Relaxed structures from a DFT study of Sn on Ga's site at the Ga core of the Lomer edge dislocation in GaP (F-43m)

They can include metastable forms and reference structures, such as a clean host or a free molecule. Learned potentials proposed many of the starting structures, and made any amorphous part.

The defect in the dipole's cell (Ga279P280Sn, charge +1), relaxed in r2SCAN:
560
Lattice="19.1433 -19.3605 -1.9294 19.1434 19.3605 1.9258 0 0 15.4207" pbc="T T T"
Ga 19.167 -17.301 -0.002
P 17.365 -15.867 -0.002
P 21.183 -15.919 -0.002
Ga 19.658 -11.772 -0.002
Ga 23.494 -11.804 -0.002
Ga 15.91 -11.671 -0.001
Ga 12.147 -11.508 -0.001
P 25.493 -10.456 -0.003
P 21.594 -10.389 -0.002
P 10.208 -10.256 -0.001
P 14.079 -10.262 -0.001
P 17.822 -10.337 -0.001
Ga 8.285 -6.427 0.003
Ga 12.123 -6.423 0.001
Ga 15.882 -6.317 0.002
Ga 19.6 -6.225 -0.001
Ga 23.455 -6.21 -0.002
Ga 27.381 -6.126 -0.003
Ga 31.322 -6.125 -0.003
P 10.202 -5.177 0.014
P 6.452 -5.033 0.007
P 13.96 -5.032 0.006
P 17.663 -4.843 0.001
P 21.473 -4.828 -0.002
P 25.358 -4.771 -0.003
P 33.345 -4.771 -0.003
P 29.351 -4.656 -0.003
Ga 8.986 -1.176 0.017
Ga 11.407 -1.163 0.046
Ga 5.31 -0.791 0.003
Ga 15.099 -0.786 0.005
Ga 1.462 -0.715 0
Ga 18.954 -0.714 0
Ga 22.836 -0.67 -0.002
Ga 35.867 -0.67 -0.004
Ga 26.785 -0.576 -0.003
Ga 31.918 -0.575 -0.003
P 18.785 -18.646 1.926
Ga 21.396 -14.552 1.925
Ga 17.584 -14.508 1.925
P 23.406 -13.201 1.925
P 19.543 -13.139 1.925
P 15.837 -12.995 1.926
Ga 10.208 -8.967 1.927
Ga 14.071 -8.971 1.927
Ga 17.828 -8.999 1.927
Ga 21.602 -8.999 1.925
Ga 25.487 -9.024 1.925
Ga 29.352 -9.031 1.925
P 8.27 -7.711 1.93
P 12.143 -7.708 1.928
P 15.95 -7.628 1.929
P 19.693 -7.592 1.926
P 23.533 -7.613 1.925
P 27.419 -7.563 1.925
Ga 10.204 -3.883 1.933
Ga 6.569 -3.716 1.929
Ga 13.844 -3.714 1.929
Ga 17.472 -3.483 1.927
Ga 21.291 -3.453 1.926
Ga 25.227 -3.373 1.925
Ga 33.477 -3.372 1.924
Ga 29.352 -3.224 1.925
P 8.448 -2.432 1.93
P 11.963 -2.432 1.939
P 4.912 -2.129 1.929
P 15.5 -2.127 1.928
P 19.288 -2.064 1.926
P 23.147 -2.032 1.925
P 35.555 -2.032 1.924
P 27.154 -1.928 1.925
P 31.548 -1.927 1.924
Ga 7.857 1.84 1.932
Ga 12.555 1.845 1.932
Ga 3.883 2.015 1.929
Ga 16.532 2.018 1.928
Ga 20.392 2.06 1.926
Ga 24.177 2.118 1.925
Ga 34.527 2.119 1.924
Ga 27.702 2.575 1.924
Ga 31.002 2.575 1.925
P 10.208 2.989 1.928
P 5.988 3.333 1.927
P 14.427 3.335 1.927
P 18.376 3.443 1.926
P 22.195 3.493 1.926
P 25.759 3.771 1.925
P 32.944 3.771 1.924
P 29.352 4.121 1.925
Ga 8.27 7.42 1.928
Ga 12.147 7.422 1.928
Ga 16.067 7.561 1.928
Ga 19.902 7.589 1.926
Ga 23.649 7.689 1.925
Ga 27.412 7.852 1.925
P 10.208 8.884 1.927
P 14.067 8.906 1.927
P 17.966 8.974 1.927
P 21.738 9.024 1.925
P 25.48 9.098 1.925
Ga 23.676 13.044 1.927
Ga 19.959 13.137 1.926
Ga 16.105 13.152 1.926
P 18.086 14.533 1.926
P 21.895 14.518 1.927
Ga 19.167 -17.301 3.853
P 17.365 -15.867 3.853
P 21.183 -15.919 3.853
Ga 19.659 -11.773 3.853
Ga 23.495 -11.804 3.852
Ga 15.911 -11.672 3.853
Ga 12.148 -11.509 3.854
P 25.493 -10.456 3.852
P 21.595 -10.389 3.853
P 10.208 -10.257 3.854
P 14.079 -10.263 3.854
P 17.822 -10.338 3.853
Ga 8.291 -6.418 3.854
Ga 12.121 -6.416 3.854
Ga 15.876 -6.31 3.854
Ga 19.597 -6.223 3.853
Ga 23.454 -6.209 3.852
Ga 27.381 -6.126 3.852
Ga 31.322 -6.125 3.852
P 10.205 -5.166 3.854
P 6.457 -5.026 3.854
P 13.956 -5.024 3.854
P 17.66 -4.84 3.853
P 21.472 -4.828 3.853
P 25.357 -4.771 3.852
P 33.345 -4.77 3.852
P 29.351 -4.656 3.852
Ga 8.993 -1.183 3.854
Ga 11.414 -1.18 3.854
Ga 5.318 -0.789 3.855
Ga 15.093 -0.785 3.854
Ga 1.464 -0.714 3.855
Ga 18.95 -0.713 3.853
Ga 22.834 -0.67 3.853
Ga 35.868 -0.67 3.852
Ga 26.784 -0.576 3.853
Ga 31.919 -0.575 3.852
P 7.422 0.517 3.854
P 12.989 0.519 3.854
P 3.516 0.667 3.855
P 16.897 0.669 3.853
P 20.773 0.714 3.853
P 24.659 0.785 3.853
P 34.044 0.786 3.851
P 28.232 1.295 3.852
P 30.472 1.295 3.852
Ga 10.208 4.46 3.854
Ga 6.152 4.719 3.854
Ga 14.264 4.721 3.854
Ga 18.163 4.81 3.853
Ga 21.976 4.852 3.853
Ga 25.66 5.092 3.852
Ga 33.043 5.092 3.852
Ga 29.352 5.367 3.852
P 8.248 5.972 3.854
P 12.168 5.973 3.854
P 16.153 6.161 3.854
P 20.016 6.221 3.853
P 23.722 6.365 3.852
P 27.419 6.571 3.852
P 31.285 6.571 3.852
Ga 14.073 10.339 3.854
Ga 17.958 10.364 3.854
Ga 21.73 10.362 3.853
Ga 25.485 10.387 3.854
P 16.027 11.749 3.854
P 23.608 11.732 3.855
P 12.141 11.798 3.854
P 19.866 11.77 3.854
Ga 18.268 15.908 3.854
Ga 22.085 15.876 3.854
P 20.269 17.296 3.853
P 18.784 -18.646 5.781
Ga 21.396 -14.551 5.779
Ga 17.584 -14.508 5.78
P 23.406 -13.2 5.78
P 19.543 -13.139 5.78
P 15.837 -12.995 5.781
Ga 10.208 -8.967 5.781
Ga 14.071 -8.971 5.78
Ga 17.828 -9 5.78
Ga 21.602 -8.999 5.78
Ga 25.487 -9.024 5.78
Ga 29.352 -9.031 5.779
P 8.27 -7.712 5.778
P 12.143 -7.708 5.78
P 15.95 -7.628 5.779
P 19.693 -7.592 5.78
P 23.533 -7.613 5.78
P 27.419 -7.563 5.78
Ga 10.204 -3.883 5.776
Ga 6.568 -3.717 5.779
Ga 13.844 -3.713 5.78
Ga 17.472 -3.483 5.78
Ga 21.291 -3.453 5.78
Ga 25.227 -3.373 5.78
Ga 33.477 -3.372 5.779
Ga 29.352 -3.224 5.78
P 8.447 -2.432 5.777
P 11.962 -2.432 5.769
P 4.912 -2.129 5.781
P 15.5 -2.126 5.779
P 19.288 -2.064 5.78
P 23.147 -2.032 5.78
P 35.555 -2.032 5.779
P 27.154 -1.928 5.78
P 31.549 -1.927 5.78
Ga 7.857 1.84 5.777
Ga 12.555 1.845 5.776
Ga 3.883 2.015 5.781
Ga 16.532 2.018 5.779
Ga 20.392 2.06 5.78
Ga 24.177 2.119 5.78
Ga 34.527 2.119 5.779
Ga 27.702 2.575 5.78
Ga 31.002 2.575 5.78
P 10.208 2.989 5.781
P 5.988 3.333 5.781
P 14.427 3.335 5.781
P 18.376 3.443 5.781
P 22.195 3.493 5.781
P 25.759 3.771 5.78
P 32.944 3.772 5.779
P 29.352 4.121 5.78
Ga 8.27 7.42 5.781
Ga 12.147 7.422 5.78
Ga 16.066 7.561 5.779
Ga 19.901 7.589 5.78
Ga 23.648 7.687 5.78
Ga 27.412 7.852 5.78
P 10.208 8.885 5.781
P 14.067 8.906 5.781
P 17.966 8.974 5.78
P 21.737 9.023 5.78
P 25.479 9.095 5.78
Ga 23.681 13.049 5.78
Ga 19.961 13.138 5.781
Ga 16.106 13.153 5.781
P 18.087 14.533 5.781
P 21.897 14.519 5.781
Ga 19.166 -17.301 7.708
P 17.364 -15.867 7.708
P 21.181 -15.917 7.707
Ga 19.658 -11.772 7.708
Ga 23.495 -11.804 7.707
Ga 15.91 -11.671 7.709
Ga 12.147 -11.508 7.709
P 25.493 -10.456 7.708
P 21.595 -10.389 7.708
P 10.208 -10.256 7.709
P 14.079 -10.262 7.708
P 17.822 -10.337 7.708
Ga 8.285 -6.427 7.705
Ga 12.123 -6.422 7.707
Ga 15.881 -6.317 7.705
Ga 19.6 -6.225 7.707
Ga 23.455 -6.21 7.707
Ga 27.381 -6.126 7.707
Ga 31.322 -6.126 7.707
P 10.202 -5.177 7.695
P 6.452 -5.033 7.701
P 13.96 -5.031 7.703
P 17.662 -4.843 7.706
P 21.473 -4.828 7.707
P 25.358 -4.771 7.707
P 33.345 -4.771 7.707
P 29.351 -4.656 7.707
Ga 8.986 -1.176 7.69
Ga 11.406 -1.163 7.663
Ga 5.31 -0.791 7.706
Ga 15.099 -0.786 7.702
Ga 1.462 -0.715 7.709
Ga 18.954 -0.714 7.707
Ga 22.836 -0.67 7.708
Ga 35.867 -0.67 7.706
Ga 26.785 -0.576 7.708
Ga 31.918 -0.575 7.707
P 7.415 0.519 7.705
P 12.993 0.521 7.706
P 3.513 0.668 7.709
P 16.9 0.669 7.707
P 20.774 0.714 7.708
P 24.66 0.786 7.708
P 34.043 0.786 7.707
P 28.232 1.295 7.707
P 30.472 1.295 7.707
Ga 10.209 4.463 7.702
Ga 6.151 4.72 7.707
Ga 14.268 4.731 7.7
Ga 18.165 4.812 7.707
Ga 21.977 4.853 7.708
Ga 25.66 5.092 7.707
Ga 33.043 5.092 7.707
Ga 29.352 5.367 7.707
P 8.248 5.973 7.709
P 12.169 5.976 7.708
P 16.157 6.166 7.706
P 20.018 6.222 7.708
P 23.723 6.366 7.708
P 27.419 6.571 7.708
P 31.285 6.572 7.707
Ga 14.073 10.338 7.708
Ga 17.958 10.362 7.708
Ga 21.73 10.362 7.707
Ga 25.485 10.387 7.706
P 16.027 11.748 7.709
P 23.608 11.732 7.705
P 12.141 11.798 7.709
P 19.866 11.769 7.708
Ga 18.268 15.908 7.708
Ga 22.085 15.876 7.708
P 20.269 17.296 7.708
P 11.972 -2.481 9.545
P 18.778 -18.645 9.636
Ga 21.396 -14.551 9.636
Ga 17.583 -14.508 9.636
P 23.406 -13.2 9.635
P 19.543 -13.139 9.636
P 15.837 -12.994 9.636
Ga 10.206 -8.969 9.636
Ga 14.072 -8.972 9.636
Ga 17.829 -9 9.636
Ga 21.602 -9 9.635
Ga 25.487 -9.024 9.635
Ga 29.352 -9.031 9.635
P 8.271 -7.708 9.636
P 12.142 -7.708 9.635
P 15.95 -7.628 9.635
P 19.693 -7.592 9.635
P 23.533 -7.613 9.635
P 27.419 -7.563 9.635
Ga 10.194 -3.916 9.623
Ga 6.546 -3.736 9.629
Ga 13.879 -3.738 9.636
Ga 17.484 -3.491 9.634
Ga 21.295 -3.455 9.635
Ga 25.228 -3.373 9.635
Ga 33.476 -3.373 9.635
Ga 29.352 -3.224 9.635
P 8.438 -2.459 9.599
P 4.907 -2.131 9.634
P 15.511 -2.13 9.628
P 19.293 -2.065 9.635
P 23.15 -2.033 9.635
P 35.553 -2.033 9.634
P 27.155 -1.928 9.635
P 31.548 -1.928 9.635
Ga 7.853 1.842 9.622
Ga 12.56 1.88 9.603
Ga 3.879 2.015 9.635
Ga 16.539 2.019 9.63
Ga 20.395 2.06 9.635
Ga 24.178 2.118 9.636
Ga 34.526 2.119 9.634
Ga 27.702 2.575 9.635
Ga 31.002 2.575 9.635
P 10.209 2.994 9.636
P 5.987 3.336 9.636
P 14.438 3.35 9.63
P 18.38 3.445 9.635
P 22.197 3.493 9.636
P 25.759 3.771 9.635
P 32.944 3.772 9.635
P 29.352 4.121 9.635
Ga 8.271 7.42 9.636
Ga 12.147 7.423 9.635
Ga 16.066 7.56 9.635
Ga 19.902 7.589 9.636
Ga 23.649 7.689 9.635
Ga 27.412 7.852 9.635
P 10.208 8.885 9.636
P 14.067 8.906 9.636
P 17.966 8.973 9.636
P 21.738 9.024 9.635
P 25.48 9.098 9.635
Ga 23.676 13.044 9.633
Ga 19.959 13.137 9.636
Ga 16.105 13.152 9.636
P 18.086 14.533 9.636
P 21.895 14.518 9.634
Ga 19.166 -17.301 11.564
P 17.364 -15.867 11.564
P 21.181 -15.917 11.564
Ga 19.658 -11.772 11.563
Ga 23.495 -11.804 11.563
Ga 15.911 -11.672 11.564
Ga 12.147 -11.508 11.564
P 25.493 -10.457 11.563
P 21.595 -10.389 11.563
P 10.208 -10.256 11.564
P 14.079 -10.262 11.564
P 17.822 -10.337 11.564
Ga 8.289 -6.422 11.564
Ga 12.121 -6.426 11.565
Ga 15.884 -6.319 11.564
Ga 19.601 -6.226 11.563
Ga 23.455 -6.21 11.563
Ga 27.381 -6.126 11.563
Ga 31.322 -6.126 11.563
P 10.208 -5.167 11.565
P 6.455 -5.03 11.565
P 13.958 -5.035 11.565
P 17.663 -4.844 11.564
P 21.473 -4.828 11.563
P 25.358 -4.771 11.563
P 33.345 -4.771 11.562
P 29.352 -4.656 11.563
Ga 8.762 -1.267 11.564
Sn 11.366 -1.139 11.565
Ga 5.275 -0.796 11.565
Ga 15.16 -0.809 11.564
Ga 1.451 -0.717 11.565
Ga 18.968 -0.716 11.564
Ga 22.841 -0.671 11.563
Ga 35.864 -0.67 11.562
Ga 26.787 -0.576 11.563
Ga 31.917 -0.576 11.562
P 7.372 0.548 11.565
P 13.101 0.614 11.564
P 3.495 0.674 11.565
P 16.923 0.679 11.564
P 20.782 0.716 11.563
P 24.663 0.786 11.563
P 34.041 0.786 11.562
P 28.232 1.295 11.562
P 30.472 1.295 11.563
Ga 10.211 4.465 11.564
Ga 6.152 4.721 11.565
Ga 14.266 4.728 11.564
Ga 18.165 4.811 11.564
Ga 21.977 4.853 11.564
Ga 25.66 5.092 11.563
Ga 33.043 5.092 11.562
Ga 29.352 5.367 11.562
P 8.249 5.973 11.565
P 12.169 5.976 11.564
P 16.156 6.164 11.564
P 20.018 6.222 11.564
P 23.723 6.366 11.563
P 27.419 6.572 11.563
P 31.285 6.572 11.562
Ga 14.073 10.338 11.564
Ga 17.958 10.362 11.564
Ga 21.731 10.362 11.563
Ga 25.486 10.389 11.563
P 16.027 11.748 11.564
P 23.608 11.733 11.562
P 12.141 11.798 11.564
P 19.866 11.769 11.563
Ga 18.266 15.906 11.563
Ga 22.079 15.872 11.562
P 20.266 17.295 11.562
P 18.784 -18.646 13.491
Ga 21.396 -14.551 13.492
Ga 17.583 -14.508 13.491
P 23.406 -13.2 13.491
P 19.543 -13.139 13.491
P 15.837 -12.995 13.492
Ga 10.206 -8.969 13.492
Ga 14.072 -8.972 13.492
Ga 17.829 -9 13.492
Ga 21.602 -9 13.491
Ga 25.487 -9.024 13.491
Ga 29.352 -9.031 13.491
P 8.271 -7.708 13.492
P 12.142 -7.709 13.493
P 15.95 -7.628 13.493
P 19.693 -7.592 13.491
P 23.533 -7.613 13.49
P 27.419 -7.563 13.49
Ga 10.194 -3.917 13.506
Ga 6.547 -3.735 13.5
Ga 13.88 -3.739 13.494
Ga 17.484 -3.491 13.493
Ga 21.295 -3.455 13.491
Ga 25.228 -3.373 13.491
Ga 33.476 -3.373 13.49
Ga 29.352 -3.225 13.49
P 8.44 -2.459 13.529
P 4.908 -2.131 13.496
P 15.511 -2.13 13.5
P 19.293 -2.065 13.493
P 23.15 -2.033 13.491
P 35.553 -2.033 13.49
P 27.155 -1.928 13.49
P 31.548 -1.928 13.49
Ga 7.853 1.842 13.507
Ga 12.56 1.88 13.525
Ga 3.879 2.015 13.495
Ga 16.539 2.019 13.497
Ga 20.395 2.06 13.492
Ga 24.178 2.118 13.491
Ga 34.526 2.119 13.489
Ga 27.702 2.575 13.49
Ga 31.002 2.575 13.49
P 10.209 2.994 13.493
P 5.987 3.336 13.493
P 14.438 3.35 13.499
P 18.38 3.445 13.492
P 22.197 3.493 13.491
P 25.76 3.772 13.49
P 32.944 3.772 13.49
P 29.352 4.121 13.49
Ga 8.271 7.42 13.493
Ga 12.147 7.422 13.493
Ga 16.066 7.56 13.492
Ga 19.902 7.589 13.491
Ga 23.649 7.689 13.491
Ga 27.412 7.852 13.49
P 10.208 8.884 13.492
P 14.067 8.906 13.492
P 17.966 8.973 13.492
P 21.737 9.024 13.491
P 25.48 9.098 13.49
Ga 23.677 13.044 13.491
Ga 19.959 13.136 13.491
Ga 16.105 13.151 13.492
P 18.086 14.533 13.491
P 21.895 14.518 13.491
P 11.973 -2.482 13.585
P 7.415 0.519 15.424
P 12.993 0.521 15.423
P 3.513 0.668 15.421
P 16.901 0.669 15.421
P 20.775 0.714 15.419
P 24.66 0.786 15.419
P 34.043 0.786 15.417
P 28.232 1.295 15.418
P 30.472 1.295 15.418
Ga 10.209 4.463 15.427
Ga 6.151 4.72 15.422
Ga 14.268 4.73 15.428
Ga 18.165 4.812 15.421
Ga 21.977 4.853 15.419
Ga 25.66 5.092 15.418
Ga 33.043 5.093 15.417
Ga 29.352 5.367 15.418
P 8.248 5.973 15.42
P 12.169 5.976 15.421
P 16.157 6.166 15.422
P 20.018 6.223 15.419
P 23.723 6.366 15.418
P 27.419 6.572 15.418
P 31.284 6.572 15.418
Ga 14.073 10.338 15.42
Ga 17.958 10.362 15.42
Ga 21.73 10.362 15.418
Ga 25.486 10.389 15.418
P 16.027 11.748 15.42
P 23.608 11.733 15.419
P 12.141 11.798 15.42
P 19.866 11.769 15.419
Ga 18.266 15.906 15.419
Ga 22.08 15.872 15.42
P 20.267 17.295 15.42
